Relaxed structures: P6/mmm ThIr5(0001) on Fm-3m Ir(111)

1 cell of ThIr5(0001) on 4 of Ir(111), with [2-1-10] along [10-1]; the film is strained by +2.6% and +2.6% in the plane and −1.5% along its normal. The learned potential PET-MAD placed the film on the substrate, for up to three pairs of terminations. DFT then relaxed up to 6 Å on each side of the interface, with the rest of the substrate held and the rest of the film rigid, and the same atoms of each slab alone.

The interface (39 Ir and 3 Th atoms), relaxed in r2SCAN+rVV10:
42
Lattice="5.4201 0 0 -2.71 4.694 0 0 0 38.4" pbc="T T F"
Ir 1.359 0.781 7.299
Ir 4.069 0.781 7.299
Ir 0.004 3.128 7.299
Ir 2.714 3.128 7.299
Ir 0.003 1.563 9.463
Ir 2.713 1.563 9.463
Ir -1.352 3.91 9.463
Ir 1.358 3.91 9.463
Ir 0 0 11.665
Ir 2.71 0 11.665
Ir -1.355 2.347 11.665
Ir 1.355 2.347 11.665
Ir 1.357 0.787 13.889
Ir 4.062 0.787 13.888
Ir -0.001 3.131 13.879
Ir 2.71 3.127 13.885
Ir -0.009 1.575 16.102
Ir 2.704 1.568 16.094
Ir -1.357 3.914 16.098
Ir 1.353 3.914 16.082
Ir 5.379 0 18.314
Ir 1.322 2.371 18.303
Ir 4.042 2.358 18.322
Ir -0.015 4.687 18.292
Ir 1.363 0.801 20.404
Ir 4.06 0.797 20.51
Ir 2.696 3.169 20.541
Th -0.024 3.143 22.26
Ir 0.151 0.18 22.593
Ir 2.556 1.447 22.599
Ir 2.701 3.15 24.547
Ir 4.044 0.779 24.719
Ir 1.341 0.8 24.827
Th 0.018 3.131 26.5
Ir 2.713 1.775 26.846
Ir 2.713 4.527 26.847
Ir 3.977 0.692 28.83
Ir 1.271 0.921 28.827
Ir 2.794 3.154 29.118
Th 0.024 3.145 30.625
Ir -0.041 0.488 31.091
Ir 2.66 1.109 31.091

The strained slab of P6/mmm ThIr5(0001) alone (15 Ir and 3 Th atoms), relaxed in r2SCAN+rVV10:
18
Lattice="5.4201 0 0 -2.71 4.694 0 0 0 24" pbc="T T F"
Ir 4.082 0.78 6.676
Ir 1.378 0.78 6.866
Ir 2.739 3.126 6.924
Th 0.029 3.125 8.435
Ir 5.24 0.173 8.872
Ir 2.933 1.387 8.876
Ir 2.748 3.13 10.787
Ir 1.358 0.808 10.964
Ir 4.068 0.765 11.129
Th 0.044 3.115 12.752
Ir 2.739 1.759 13.099
Ir 2.739 4.511 13.099
Ir 4.003 0.676 15.082
Ir 1.296 0.905 15.08
Ir 2.82 3.138 15.37
Th 0.05 3.129 16.877
Ir -0.016 0.472 17.344
Ir 2.686 1.093 17.344

The interface (39 Ir and 3 Th atoms), relaxed in r2SCAN+rVV10:
42
Lattice="5.4201 0 0 -2.71 4.694 0 0 0 38.4" pbc="T T F"
Ir 1.359 0.781 7.228
Ir 4.069 0.781 7.228
Ir 0.004 3.128 7.228
Ir 2.714 3.128 7.228
Ir 0.003 1.563 9.392
Ir 2.713 1.563 9.392
Ir -1.352 3.91 9.392
Ir 1.358 3.91 9.392
Ir 0 0 11.594
Ir 2.71 0 11.594
Ir -1.355 2.347 11.594
Ir 1.355 2.347 11.594
Ir 1.345 0.784 13.814
Ir 4.057 0.798 13.806
Ir -0.005 3.135 13.817
Ir 2.697 3.136 13.818
Ir 0.005 1.569 16.01
Ir 2.686 1.572 16.012
Ir -1.363 3.901 16.029
Ir 1.343 3.941 16.03
Ir 4.054 2.294 18.22
Ir 1.345 2.372 18.18
Ir -0.035 4.69 18.267
Ir 2.702 4.681 18.27
Ir 4.039 0.592 20.409
Ir 1.295 1.326 20.462
Th -1.409 3.299 21.015
Ir 1.318 3.283 22.396
Ir 2.66 0.907 22.705
Ir -0.074 0.965 22.742
Ir 1.378 1.967 24.693
Ir 1.299 4.595 24.712
Th -1.394 3.328 25.02
Ir -0.125 1.149 26.743
Ir 2.641 0.802 26.913
Ir 1.508 3.274 26.914
Ir 4.256 0.222 28.952
Ir 1.184 1.573 28.951
Th -1.341 3.233 29.305
Ir 2.722 0.866 30.937
Ir 1.409 3.229 30.932
Ir 0.013 0.901 31.139

The strained slab of P6/mmm ThIr5(0001) alone (15 Ir and 3 Th atoms), relaxed in r2SCAN+rVV10:
18
Lattice="5.4201 0 0 -2.71 4.694 0 0 0 24" pbc="T T F"
Ir 4.044 0.675 6.706
Ir 1.321 1.222 6.712
Th -1.393 3.297 7.11
Ir 1.324 3.302 8.634
Ir 2.672 0.948 8.946
Ir -0.051 0.969 8.977
Ir 1.364 1.994 10.906
Ir 1.312 4.597 10.921
Th -1.395 3.341 11.201
Ir -0.131 1.161 12.951
Ir 2.636 0.814 13.122
Ir 1.502 3.285 13.123
Ir 4.25 0.233 15.161
Ir 1.178 1.584 15.159
Th -1.347 3.244 15.513
Ir 2.716 0.877 17.146
Ir 1.404 3.24 17.14
Ir 0.007 0.912 17.347
